Relaxed structures from a DFT study of Ir on Mo's site in free-standing monolayer 2H-MoTe2

They can include metastable forms and reference structures, such as a clean host or a free molecule. Learned potentials proposed many of the starting structures, and made any amorphous part.

A slab (IrMo35Te72, charge -1), relaxed in r2SCAN+rVV10:
108
Lattice="21.2375 0 0 -10.6187 18.3922 0 0 0 20" pbc="T T F"
Te 7.096 2.042 8.223
Te 10.617 2.049 8.204
Te 14.139 2.042 8.223
Te 3.595 2.064 8.177
Te 17.639 2.063 8.178
Te -1.769 5.089 8.176
Te 1.766 5.089 8.176
Te 5.308 5.133 8.218
Te 8.849 5.122 8.206
Te 12.385 5.122 8.207
Te 15.927 5.133 8.218
Te -0.001 8.143 8.233
Te -3.539 8.177 8.202
Te 3.536 8.177 8.202
Te 7.08 8.192 8.206
Te 10.617 8.194 8.21
Te 14.155 8.191 8.206
Te -5.303 11.241 8.205
Te -1.766 11.23 8.201
Te 1.763 11.23 8.201
Te 5.3 11.241 8.205
Te 8.846 11.267 8.213
Te 12.388 11.267 8.213
Te -7.053 14.306 8.191
Te -3.527 14.299 8.219
Te -0.002 14.289 8.2
Te 3.524 14.299 8.219
Te 7.051 14.307 8.191
Te 10.618 14.348 8.212
Te -5.23 17.354 8.159
Te -1.746 17.361 8.197
Te 1.743 17.361 8.197
Te 5.226 17.353 8.159
Te -8.724 17.402 8.27
Te 8.721 17.402 8.269
Te -0.001 1.824 8.441
Mo 10.617 -0.001 10
Mo 3.768 0.07 10
Mo 17.466 0.069 10
Mo 1.897 3.107 10
Mo 5.319 3.084 10
Mo 8.864 3.079 10
Mo 12.371 3.079 10
Mo 15.915 3.084 10
Mo 19.338 3.108 10
Mo -3.508 6.147 10
Mo -0.001 6.061 10
Mo 3.506 6.147 10
Mo 10.617 6.146 10
Mo 7.087 6.154 10
Mo 14.147 6.154 10
Mo -5.307 9.202 10
Mo -1.782 9.198 10
Mo 1.779 9.198 10
Mo 5.304 9.202 10
Mo 8.846 9.219 10
Mo 12.389 9.219 10
Mo -3.53 12.247 10
Mo 3.527 12.248 10
Mo -7.06 12.277 10
Mo -0.002 12.251 10
Mo 7.058 12.277 10
Mo 10.617 12.298 10
Mo -8.79 15.31 10
Mo -5.303 15.343 10
Mo -1.748 15.326 10
Mo 1.745 15.325 10
Mo 5.299 15.343 10
Mo 8.789 15.311 10
Ir 10.618 17.98 10
Mo -3.505 18.352 10
Mo 3.502 18.352 10
Te -0.001 1.824 11.559
Te -8.724 17.402 11.73
Te 8.721 17.402 11.73
Te 7.096 2.042 11.777
Te 10.617 2.049 11.796
Te 14.139 2.042 11.777
Te 3.595 2.064 11.822
Te 17.639 2.063 11.822
Te -1.769 5.089 11.824
Te 1.766 5.089 11.824
Te 5.307 5.133 11.782
Te 8.849 5.122 11.794
Te 12.385 5.122 11.794
Te 15.927 5.133 11.782
Te -0.001 8.142 11.767
Te -3.539 8.177 11.798
Te 3.536 8.177 11.798
Te 7.08 8.192 11.794
Te 10.617 8.194 11.79
Te 14.155 8.191 11.794
Te -5.303 11.241 11.796
Te -1.766 11.23 11.799
Te 1.763 11.23 11.799
Te 5.3 11.241 11.795
Te 8.846 11.267 11.787
Te 12.388 11.267 11.787
Te -7.053 14.307 11.809
Te -3.527 14.299 11.781
Te -0.002 14.289 11.8
Te 3.524 14.299 11.781
Te 7.051 14.307 11.809
Te 10.618 14.348 11.788
Te -5.23 17.354 11.841
Te -1.746 17.361 11.804
Te 1.743 17.361 11.803
Te 5.226 17.353 11.841

A slab (IrMo35Te72, charge -1, net moment 4 μB), relaxed in r2SCAN+rVV10:
108
Lattice="21.2375 0 0 -10.6187 18.3922 0 0 0 20" pbc="T T F"
Te -1.776 5.231 8.115
Te -6.978 14.242 8.116
Te 7.007 14.282 8.124
Te 5.253 17.322 8.124
Te 3.525 2.036 8.201
Te 7.072 2.04 8.214
Te 10.617 2.047 8.204
Te 14.169 2.031 8.214
Te 1.754 5.133 8.21
Te 5.301 5.107 8.214
Te 8.849 5.111 8.207
Te 12.396 5.107 8.215
Te 15.939 5.118 8.21
Te -3.541 8.199 8.209
Te 0.007 8.207 8.21
Te 3.539 8.178 8.201
Te 7.079 8.173 8.204
Te 10.619 8.184 8.215
Te 14.159 8.176 8.199
Te -5.291 11.229 8.209
Te -1.759 11.248 8.195
Te 1.766 11.244 8.198
Te 5.302 11.23 8.212
Te 12.4 11.247 8.21
Te 8.842 11.258 8.214
Te -3.51 14.298 8.21
Te 0 14.302 8.198
Te 3.52 14.295 8.219
Te -5.295 17.347 8.209
Te -1.767 17.37 8.201
Te 1.757 17.372 8.212
Te 17.732 2.034 8.265
Te -0.062 2.11 8.268
Te 10.627 14.342 8.264
Te -8.822 17.286 8.267
Te 8.942 17.425 8.41
Mo 10.606 0.007 10
Ir 0.236 0.138 10.002
Mo 1.781 3.1 10
Mo 5.293 3.057 10
Mo 8.848 3.067 10
Mo 12.387 3.052 10
Mo 15.914 3.086 10
Mo -1.798 3.343 10
Mo 3.53 6.147 10
Mo 7.079 6.132 10
Mo 10.618 6.132 10
Mo 14.169 6.145 10
Mo -3.515 6.157 10
Mo -0.034 6.166 10
Mo -1.766 9.224 10
Mo 1.781 9.214 10
Mo 5.307 9.183 10
Mo 8.835 9.204 10
Mo 12.404 9.2 10
Mo 15.922 9.195 10
Mo 3.524 12.245 10
Mo 10.628 12.242 10
Mo -7.045 12.272 10
Mo -3.515 12.253 10
Mo 0.001 12.264 10
Mo 7.053 12.291 10
Mo -8.624 15.168 10
Mo 8.669 15.197 10
Mo -5.297 15.283 10
Mo -1.75 15.33 10
Mo 1.746 15.325 10
Mo 5.301 15.324 10
Mo 6.876 18.303 10
Mo -7.043 18.386 10.001
Mo -3.531 18.378 10
Mo 3.551 18.357 10
Te 8.94 17.424 11.592
Te 17.733 2.034 11.736
Te -0.062 2.111 11.734
Te 10.626 14.343 11.735
Te -8.822 17.285 11.734
Te 3.525 2.036 11.8
Te 7.072 2.04 11.787
Te 10.617 2.047 11.797
Te 14.169 2.031 11.786
Te 1.754 5.134 11.79
Te 5.301 5.107 11.787
Te 8.849 5.111 11.794
Te 12.396 5.107 11.786
Te 15.939 5.118 11.791
Te -3.541 8.199 11.791
Te 0.007 8.206 11.79
Te 3.539 8.178 11.799
Te 7.079 8.173 11.797
Te 10.619 8.185 11.786
Te 14.159 8.177 11.802
Te -5.291 11.229 11.792
Te -1.759 11.248 11.805
Te 1.766 11.244 11.802
Te 5.303 11.23 11.789
Te 12.4 11.247 11.79
Te 8.842 11.258 11.786
Te -3.51 14.298 11.791
Te 0 14.302 11.803
Te 3.52 14.296 11.781
Te -5.295 17.347 11.792
Te -1.767 17.37 11.799
Te 1.757 17.372 11.789
Te -1.776 5.231 11.885
Te -6.979 14.242 11.885
Te 7.007 14.283 11.875
Te 5.253 17.322 11.876

A slab (IrMo35Te72, charge -1), relaxed in HSE06:
108
Lattice="21.0747 0 0 -10.5374 18.2512 0 0 0 20" pbc="T T F"
Te -1.747 5.148 8.136
Te -6.954 14.164 8.136
Te 8.638 17.154 8.143
Te 3.512 2.028 8.224
Te 7.022 2.009 8.229
Te 10.537 2.03 8.213
Te 14.048 2.03 8.203
Te 1.742 5.121 8.156
Te 5.251 5.077 8.229
Te 8.774 5.065 8.214
Te 12.297 5.07 8.222
Te 15.826 5.075 8.234
Te -3.511 8.133 8.212
Te 0.004 8.13 8.233
Te 3.514 8.123 8.205
Te 7.026 8.11 8.213
Te 10.539 8.114 8.222
Te 14.052 8.113 8.203
Te -5.25 11.144 8.212
Te 5.26 11.142 8.219
Te -1.746 11.16 8.198
Te 1.753 11.158 8.208
Te 8.782 11.15 8.203
Te 12.308 11.167 8.234
Te -3.495 14.19 8.233
Te 0.002 14.19 8.208
Te 3.485 14.179 8.201
Te 6.973 14.158 8.209
Te -5.232 17.199 8.156
Te -1.746 17.233 8.205
Te 1.742 17.235 8.219
Te 5.211 17.211 8.209
Te 17.579 2.017 8.251
Te 10.536 14.214 8.251
Te -0.018 1.95 8.398
Te -8.858 17.261 8.398
Mo 10.529 0.002 10
Mo 14.031 0.009 10.001
Mo 5.272 3.044 10
Mo 8.787 3.037 10.001
Mo 12.299 3.033 10.001
Mo 15.785 3.03 10
Mo 1.821 3.199 10
Mo -1.807 3.255 10
Mo -3.467 6.115 10
Mo -0.007 6.081 10
Mo 3.471 6.114 10
Mo 7.024 6.09 10.001
Mo 10.53 6.079 10.001
Mo 14.054 6.1 10
Mo 1.777 9.146 10
Mo 5.266 9.117 10.001
Mo 8.776 9.134 10.001
Mo 12.31 9.121 10
Mo 15.799 9.122 10
Mo -1.763 9.157 10
Mo -3.489 12.146 10
Mo 7.023 12.147 10.001
Mo -6.975 12.191 10
Mo -0.002 12.166 10
Mo 3.498 12.17 10.001
Mo 10.517 12.155 10.001
Mo -8.623 15.059 10
Mo -5.275 15.205 10
Mo -1.728 15.217 10
Mo 1.751 15.195 10
Mo 5.218 15.18 10.001
Mo 8.684 15.212 10.001
Ir 10.202 18.058 10
Mo -6.857 18.229 10
Mo -3.507 18.2 10
Mo 6.98 18.166 10.001
Te -0.018 1.949 11.602
Te -8.859 17.261 11.602
Te 3.511 2.027 11.776
Te 7.022 2.009 11.772
Te 10.537 2.029 11.788
Te 14.048 2.03 11.798
Te 17.579 2.018 11.75
Te 1.742 5.121 11.844
Te 5.251 5.077 11.772
Te 8.774 5.065 11.787
Te 12.297 5.07 11.779
Te 15.826 5.075 11.766
Te -3.511 8.133 11.788
Te 0.004 8.13 11.767
Te 3.514 8.123 11.796
Te 7.026 8.11 11.789
Te 10.54 8.114 11.779
Te 14.052 8.113 11.797
Te -5.25 11.144 11.788
Te 5.259 11.142 11.782
Te -1.746 11.16 11.802
Te 1.752 11.158 11.793
Te 8.782 11.15 11.798
Te 12.308 11.167 11.766
Te -3.495 14.19 11.767
Te 0.002 14.19 11.793
Te 3.485 14.179 11.8
Te 6.973 14.158 11.793
Te 10.537 14.214 11.75
Te -5.232 17.199 11.844
Te -1.746 17.233 11.796
Te 1.742 17.235 11.782
Te 5.211 17.211 11.793
Te -1.747 5.148 11.864
Te -6.954 14.164 11.864
Te 8.639 17.155 11.858

A slab (IrMo35Te72, charge -1), relaxed in HSE06:
108
Lattice="21.0747 0 0 -10.5374 18.2512 0 0 0 20" pbc="T T F"
Te 3.579 2.048 8.185
Te 7.048 2.023 8.231
Te 10.537 2.032 8.209
Te 14.027 2.023 8.23
Te 17.495 2.048 8.185
Te -1.756 5.04 8.183
Te 1.756 5.04 8.183
Te 5.272 5.096 8.224
Te 8.785 5.083 8.212
Te 12.29 5.083 8.212
Te 15.803 5.096 8.223
Te -3.51 8.109 8.207
Te 0 8.069 8.241
Te 3.51 8.109 8.208
Te 7.029 8.13 8.211
Te 10.537 8.133 8.216
Te 14.046 8.13 8.21
Te -5.258 11.15 8.211
Te -1.75 11.138 8.206
Te 1.75 11.138 8.206
Te 5.258 11.149 8.211
Te 8.779 11.183 8.221
Te 12.296 11.183 8.221
Te -6.993 14.192 8.195
Te -3.498 14.186 8.227
Te 0 14.173 8.205
Te 3.498 14.185 8.227
Te 6.993 14.192 8.195
Te 10.537 14.244 8.226
Te -5.181 17.218 8.167
Te -1.727 17.223 8.201
Te 1.727 17.223 8.201
Te 5.181 17.218 8.166
Te -8.642 17.268 8.283
Te 8.642 17.268 8.282
Te 0 1.787 8.455
Mo 3.753 0.075 10.001
Mo 17.322 0.076 10
Mo 1.892 3.072 10
Mo 5.287 3.063 9.999
Mo 8.8 3.055 9.999
Mo 12.275 3.055 9.998
Mo 15.788 3.063 9.999
Mo 19.184 3.071 10
Mo 0 6.001 9.999
Mo -3.482 6.097 9.999
Mo 3.482 6.097 9.999
Mo 7.037 6.109 9.999
Mo 10.537 6.101 9.998
Mo 14.038 6.109 9.998
Mo -5.265 9.125 9.999
Mo -1.767 9.121 9.999
Mo 1.768 9.121 9.999
Mo 5.265 9.126 9.999
Mo 8.779 9.15 9.999
Mo 12.296 9.15 9.999
Mo -3.498 12.148 9.999
Mo 3.498 12.148 9.999
Mo -7 12.181 10
Mo 0 12.151 9.999
Mo 7 12.181 10
Mo 10.538 12.206 10.001
Mo -8.707 15.189 10.002
Mo -5.26 15.221 10
Mo -1.73 15.204 9.999
Mo 1.73 15.203 9.999
Mo 5.26 15.221 10
Mo 8.707 15.19 10.002
Ir 10.537 17.811 10.004
Mo -3.467 18.207 9.999
Mo 0 18.248 9.999
Mo 3.468 18.206 9.999
Te 0 1.789 11.549
Te -8.639 17.267 11.725
Te 8.638 17.267 11.724
Te 3.58 2.049 11.815
Te 7.049 2.023 11.767
Te 10.538 2.032 11.788
Te 14.027 2.024 11.767
Te 17.494 2.049 11.815
Te -1.756 5.041 11.816
Te 1.756 5.041 11.816
Te 5.272 5.096 11.774
Te 8.785 5.083 11.785
Te 12.29 5.083 11.785
Te 15.802 5.096 11.774
Te -3.51 8.109 11.79
Te 0 8.069 11.757
Te 3.51 8.109 11.79
Te 7.029 8.129 11.787
Te 10.538 8.132 11.782
Te 14.046 8.129 11.787
Te -5.257 11.149 11.787
Te -1.749 11.137 11.792
Te 1.749 11.138 11.792
Te 5.257 11.149 11.788
Te 8.779 11.182 11.779
Te 12.296 11.182 11.779
Te -6.992 14.191 11.806
Te -3.497 14.185 11.772
Te 0 14.173 11.792
Te 3.497 14.185 11.772
Te 6.992 14.191 11.806
Te 10.537 14.243 11.777
Te -5.179 17.218 11.834
Te -1.726 17.223 11.796
Te 1.727 17.223 11.796
Te 5.18 17.218 11.833

A slab (IrMo35Te72, charge -1, net moment 4 μB), relaxed in HSE06:
108
Lattice="21.0747 0 0 -10.5374 18.2512 0 0 0 20" pbc="T T F"
Te -1.766 5.198 8.117
Te -6.919 14.123 8.117
Te 6.948 14.169 8.127
Te 5.207 17.185 8.128
Te 3.494 2.017 8.208
Te 7.016 2.02 8.221
Te 10.531 2.029 8.209
Te 14.055 2.013 8.222
Te 1.74 5.097 8.214
Te 5.257 5.066 8.221
Te 8.778 5.068 8.213
Te 12.298 5.065 8.224
Te 15.814 5.081 8.218
Te -3.516 8.138 8.216
Te 0.006 8.145 8.218
Te 3.511 8.116 8.206
Te 7.022 8.106 8.209
Te 10.535 8.119 8.224
Te 14.048 8.111 8.205
Te -5.248 11.137 8.216
Te 5.26 11.14 8.22
Te -1.745 11.16 8.201
Te 1.751 11.157 8.205
Te 8.77 11.166 8.221
Te 12.307 11.155 8.218
Te -3.481 14.185 8.218
Te 0 14.19 8.205
Te 3.49 14.183 8.226
Te -5.252 17.21 8.214
Te -1.753 17.234 8.206
Te 1.74 17.237 8.22
Te 17.589 2.02 8.277
Te -0.067 2.102 8.273
Te 10.544 14.224 8.277
Te -8.749 17.143 8.271
Te 8.883 17.296 8.424
Mo 10.521 0.007 10
Ir 0.257 0.147 10
Mo 5.249 3.031 9.998
Mo 8.778 3.042 10
Mo 12.287 3.023 10.001
Mo 1.762 3.082 9.998
Mo 15.781 3.065 10.001
Mo -1.789 3.332 10
Mo -3.49 6.115 10.001
Mo -0.033 6.12 10
Mo 3.499 6.102 9.999
Mo 7.023 6.081 10
Mo 10.532 6.081 10.001
Mo 14.058 6.098 10.001
Mo 1.768 9.143 10
Mo 5.266 9.108 10
Mo 8.761 9.13 10.001
Mo 12.31 9.126 10.001
Mo 15.797 9.121 10.001
Mo -1.754 9.155 10.001
Mo 3.496 12.149 10.001
Mo 10.545 12.135 10
Mo -6.988 12.172 10
Mo -3.487 12.155 10
Mo -0.001 12.168 10.001
Mo 6.996 12.193 10.001
Mo -8.547 15.037 9.999
Mo 8.591 15.072 10.001
Mo -5.254 15.164 9.999
Mo -1.735 15.212 10
Mo 1.731 15.204 10.001
Mo 5.256 15.203 10.001
Mo -6.987 18.235 9.998
Mo -3.503 18.232 9.999
Mo 3.52 18.214 10.001
Mo 6.811 18.156 10.001
Te 8.883 17.296 11.578
Te 17.591 2.02 11.724
Te -0.065 2.103 11.725
Te 10.545 14.224 11.723
Te -8.748 17.143 11.727
Te 3.494 2.017 11.788
Te 7.015 2.02 11.777
Te 10.53 2.029 11.791
Te 14.055 2.013 11.781
Te 1.74 5.097 11.783
Te 5.256 5.065 11.777
Te 8.777 5.068 11.787
Te 12.297 5.065 11.778
Te 15.814 5.081 11.784
Te -3.516 8.138 11.786
Te 0.007 8.144 11.782
Te 3.511 8.115 11.793
Te 7.022 8.105 11.791
Te 10.534 8.118 11.777
Te 14.048 8.111 11.798
Te -5.248 11.138 11.785
Te 5.26 11.14 11.781
Te -1.745 11.16 11.8
Te 1.751 11.156 11.796
Te 8.77 11.166 11.78
Te 12.307 11.156 11.783
Te -3.481 14.185 11.782
Te 0 14.19 11.796
Te 3.49 14.183 11.775
Te -5.253 17.211 11.783
Te -1.754 17.235 11.793
Te 1.74 17.237 11.782
Te -1.765 5.198 11.883
Te -6.919 14.125 11.882
Te 6.949 14.169 11.874
Te 5.207 17.185 11.874

A slab (IrMo35Te72, charge -1, net moment 2 μB), relaxed in HSE06:
108
Lattice="21.0747 0 0 -10.5374 18.2512 0 0 0 20" pbc="T T F"
Te -1.744 5.157 8.127
Te -6.946 14.163 8.127
Te 8.634 17.154 8.134
Te 3.522 2.029 8.218
Te 7.027 2.011 8.229
Te 10.539 2.031 8.212
Te 14.051 2.029 8.2
Te 1.744 5.118 8.164
Te 5.255 5.078 8.229
Te 8.777 5.067 8.212
Te 12.3 5.07 8.223
Te 15.826 5.073 8.231
Te -3.513 8.13 8.215
Te 0.006 8.132 8.232
Te 3.515 8.122 8.202
Te 7.028 8.112 8.212
Te 10.54 8.117 8.222
Te 14.052 8.113 8.202
Te -5.253 11.145 8.214
Te 5.257 11.141 8.222
Te -1.749 11.158 8.197
Te 1.749 11.156 8.207
Te 8.783 11.155 8.2
Te 12.306 11.17 8.232
Te -3.493 14.19 8.232
Te -0.002 14.188 8.207
Te 3.474 14.173 8.196
Te 6.959 14.154 8.203
Te -5.234 17.201 8.162
Te -1.747 17.233 8.203
Te 1.739 17.234 8.222
Te 5.196 17.2 8.2
Te 17.591 2.009 8.269
Te 10.536 14.23 8.268
Te -0.015 1.947 8.397
Te -8.863 17.267 8.399
Mo 10.524 0.004 10
Mo 14.033 0.01 10
Mo 5.275 3.044 10
Mo 8.791 3.041 10
Mo 12.302 3.03 10
Mo 15.78 3.034 10
Mo 1.834 3.184 10
Mo -1.786 3.28 10
Mo -3.467 6.107 10
Mo -0.009 6.084 10
Mo 3.475 6.116 10
Mo 7.029 6.092 10
Mo 10.531 6.081 10
Mo 14.059 6.102 10
Mo 1.779 9.145 10
Mo 5.266 9.113 10
Mo 8.776 9.14 10
Mo 12.313 9.124 10
Mo 15.796 9.121 10
Mo -1.762 9.156 10
Mo -3.49 12.147 10
Mo 7.025 12.147 10
Mo -6.981 12.195 10
Mo -0.007 12.164 10
Mo 3.491 12.169 10
Mo 10.517 12.151 10
Mo -8.593 15.066 10
Mo -5.273 15.2 10
Mo -1.729 15.219 10
Mo 1.746 15.19 10
Mo 5.199 15.171 10
Mo 8.653 15.226 10
Ir 10.182 18.05 10
Mo 6.967 18.128 10
Mo -6.863 18.241 10
Mo -3.504 18.202 10
Te -0.015 1.947 11.603
Te -8.863 17.267 11.6
Te 17.591 2.009 11.731
Te 10.536 14.23 11.732
Te 3.521 2.029 11.782
Te 7.027 2.011 11.771
Te 10.539 2.031 11.788
Te 14.051 2.029 11.8
Te 1.744 5.118 11.836
Te 5.255 5.078 11.771
Te 8.777 5.067 11.788
Te 12.3 5.07 11.777
Te 15.827 5.073 11.769
Te -3.513 8.13 11.785
Te 0.006 8.132 11.768
Te 3.515 8.122 11.798
Te 7.028 8.112 11.788
Te 10.54 8.117 11.778
Te 14.052 8.113 11.798
Te -5.253 11.145 11.786
Te 5.257 11.141 11.778
Te -1.749 11.158 11.803
Te 1.749 11.156 11.793
Te 8.783 11.155 11.8
Te 12.306 11.17 11.768
Te -3.493 14.19 11.768
Te -0.002 14.188 11.793
Te 3.474 14.173 11.804
Te 6.959 14.154 11.796
Te -5.234 17.201 11.838
Te -1.747 17.233 11.798
Te 1.739 17.234 11.778
Te 5.197 17.2 11.8
Te -1.744 5.157 11.873
Te -6.946 14.163 11.873
Te 8.634 17.154 11.866

A slab (IrMo35Te72, charge -1, net moment 2 μB), relaxed in HSE06:
108
Lattice="21.0747 0 0 -10.5374 18.2512 0 0 0 20" pbc="T T F"
Te -1.768 5.208 8.118
Te -6.945 14.13 8.139
Te 5.223 17.189 8.124
Te 3.492 2.019 8.211
Te 7.014 2.021 8.223
Te 10.533 2.027 8.207
Te 14.06 2.011 8.221
Te 1.738 5.107 8.216
Te 5.253 5.065 8.22
Te 8.776 5.064 8.214
Te 12.299 5.06 8.224
Te 15.817 5.08 8.216
Te -3.517 8.144 8.216
Te 3.508 8.12 8.208
Te 7.018 8.101 8.211
Te 10.533 8.108 8.218
Te 14.049 8.107 8.205
Te 0.004 8.154 8.215
Te -5.25 11.14 8.208
Te 5.257 11.14 8.212
Te 12.308 11.142 8.222
Te -1.748 11.169 8.202
Te 1.751 11.164 8.206
Te 8.764 11.151 8.224
Te -3.495 14.192 8.223
Te 0 14.196 8.204
Te 3.502 14.188 8.229
Te 6.973 14.173 8.151
Te 10.542 14.172 8.237
Te -5.261 17.218 8.209
Te -1.756 17.236 8.208
Te 1.747 17.238 8.221
Te 17.597 2.021 8.278
Te -0.064 2.121 8.272
Te -8.758 17.139 8.275
Te 8.91 17.298 8.427
Mo 10.522 0.009 10
Ir 0.272 0.177 10.001
Mo 5.247 3.032 10
Mo 8.781 3.038 10
Mo 12.288 3.018 10
Mo 1.763 3.092 10
Mo 15.786 3.066 10
Mo -1.788 3.34 10
Mo -3.494 6.121 10
Mo -0.036 6.132 10
Mo 3.5 6.105 10
Mo 7.017 6.075 10
Mo 10.531 6.077 10
Mo 14.061 6.093 10
Mo 1.764 9.149 10
Mo 5.263 9.115 10
Mo 8.764 9.114 10
Mo 12.304 9.11 10
Mo 15.796 9.129 10
Mo -1.754 9.162 10
Mo 3.501 12.149 10
Mo 10.542 12.129 10
Mo -6.982 12.161 10
Mo -3.497 12.156 10
Mo -0.002 12.177 10
Mo 6.985 12.181 10
Mo -8.623 15.022 10
Mo 8.667 15.064 10
Mo -5.272 15.183 10
Mo -1.738 15.214 10
Mo 1.736 15.206 10
Mo 5.272 15.216 10
Mo -6.991 18.234 10
Mo -3.511 18.231 10
Mo 3.533 18.212 10
Mo 6.825 18.153 10
Te 8.91 17.298 11.573
Te 17.597 2.021 11.722
Te -0.064 2.121 11.728
Te -8.757 17.139 11.725
Te 3.492 2.019 11.789
Te 7.014 2.021 11.777
Te 10.533 2.027 11.793
Te 14.06 2.011 11.779
Te 1.738 5.107 11.784
Te 5.253 5.065 11.78
Te 8.776 5.064 11.786
Te 12.299 5.06 11.776
Te 15.817 5.08 11.784
Te -3.517 8.144 11.784
Te 3.508 8.12 11.792
Te 7.018 8.101 11.789
Te 10.533 8.108 11.782
Te 14.049 8.107 11.795
Te 0.004 8.154 11.785
Te -5.25 11.14 11.792
Te 5.257 11.14 11.788
Te 12.308 11.142 11.778
Te -1.748 11.169 11.797
Te 1.751 11.164 11.794
Te 8.764 11.151 11.776
Te -3.495 14.192 11.777
Te 0 14.196 11.796
Te 3.502 14.187 11.771
Te 6.973 14.173 11.849
Te 10.542 14.172 11.763
Te -5.261 17.217 11.791
Te -1.755 17.236 11.792
Te 1.747 17.238 11.779
Te -1.768 5.208 11.882
Te -6.945 14.13 11.861
Te 5.223 17.189 11.877

A slab (IrMo35Te72, charge -2, net moment 3 μB), relaxed in r2SCAN+rVV10:
108
Lattice="21.2375 0 0 -10.6187 18.3922 0 0 0 20" pbc="T T F"
Te -1.74 5.184 8.119
Te 1.751 5.196 8.115
Te -5.203 17.313 8.108
Te 5.205 17.316 8.115
Te 7.074 2.022 8.222
Te 10.62 2.042 8.202
Te 14.166 2.028 8.213
Te 5.28 5.115 8.222
Te 8.837 5.102 8.215
Te 12.4 5.103 8.218
Te 15.957 5.104 8.217
Te -3.54 8.184 8.216
Te 0.005 8.205 8.22
Te 3.543 8.199 8.209
Te 7.08 8.178 8.207
Te 10.62 8.174 8.209
Te 14.161 8.174 8.204
Te -5.304 11.24 8.201
Te -1.763 11.246 8.197
Te 5.305 11.243 8.199
Te 1.765 11.251 8.197
Te 8.847 11.252 8.215
Te 12.393 11.25 8.218
Te -7.05 14.307 8.201
Te -3.517 14.288 8.218
Te 0.002 14.295 8.193
Te 3.517 14.287 8.211
Te 7.047 14.302 8.205
Te 10.62 14.326 8.202
Te -1.744 17.358 8.206
Te 1.752 17.36 8.208
Te 3.511 2.028 8.267
Te 17.744 2.021 8.267
Te -8.756 17.403 8.288
Te 8.754 17.38 8.264
Te 0.027 1.933 8.435
Mo 10.623 0.001 10
Mo 12.389 3.048 10
Mo 5.317 3.07 10
Mo 8.858 3.052 10
Mo 15.918 3.066 10
Mo -1.779 3.298 10
Mo 1.811 3.318 10
Mo -3.487 6.136 10
Mo 7.068 6.142 10
Mo 10.617 6.129 10
Mo 14.178 6.138 10
Mo 0.009 6.151 10
Mo 3.477 6.165 10
Mo -1.772 9.225 10
Mo 1.781 9.233 10
Mo 5.317 9.215 10
Mo 8.851 9.201 10
Mo 12.392 9.195 10
Mo 15.92 9.207 10
Mo -3.529 12.241 10
Mo 3.532 12.248 10
Mo -7.055 12.269 10
Mo 0.001 12.267 10
Mo 7.056 12.264 10
Mo 10.619 12.282 9.999
Mo -8.812 15.282 9.999
Mo -5.275 15.343 10
Mo -1.738 15.315 10
Mo 1.748 15.312 10
Mo 5.266 15.339 10
Mo 8.813 15.287 9.999
Ir 10.593 18.1 10.001
Mo -6.799 18.299 10
Mo -3.528 18.327 10
Mo 6.828 18.279 10
Mo 3.533 18.351 10
Te 0.028 1.934 11.565
Te 3.511 2.028 11.733
Te 17.744 2.02 11.733
Te -8.756 17.402 11.711
Te 8.753 17.38 11.736
Te 7.074 2.022 11.778
Te 10.62 2.042 11.798
Te 14.166 2.028 11.787
Te 5.28 5.115 11.777
Te 8.837 5.102 11.785
Te 12.4 5.103 11.781
Te 15.957 5.104 11.783
Te -3.54 8.185 11.784
Te 0.005 8.205 11.78
Te 3.544 8.198 11.79
Te 7.08 8.178 11.792
Te 10.62 8.174 11.79
Te 14.161 8.174 11.795
Te -5.304 11.24 11.798
Te -1.763 11.246 11.802
Te 5.305 11.243 11.801
Te 1.765 11.251 11.803
Te 8.847 11.252 11.784
Te 12.392 11.251 11.782
Te -7.05 14.307 11.798
Te -3.517 14.288 11.782
Te 0.002 14.294 11.807
Te 3.517 14.287 11.789
Te 7.047 14.302 11.794
Te 10.62 14.326 11.796
Te -1.744 17.358 11.794
Te 1.752 17.36 11.791
Te -1.74 5.184 11.881
Te 1.751 5.196 11.885
Te -5.203 17.313 11.892
Te 5.206 17.315 11.884
